Relaxed crystal structures

LiZn2InSe4 (I-42m), relaxed in r2SCAN+rVV10:
{"group": "I-42m", "cell": {"a": 5.745, "c": 11.596}, "sites": [["Li", "2a", 0, 0, 0], ["Zn", "4d", 0, 0.5, 0.25], ["In", "2b", 0, 0, 0.5], ["Se", "8i", 0.258, 0.258, 0.369]]}
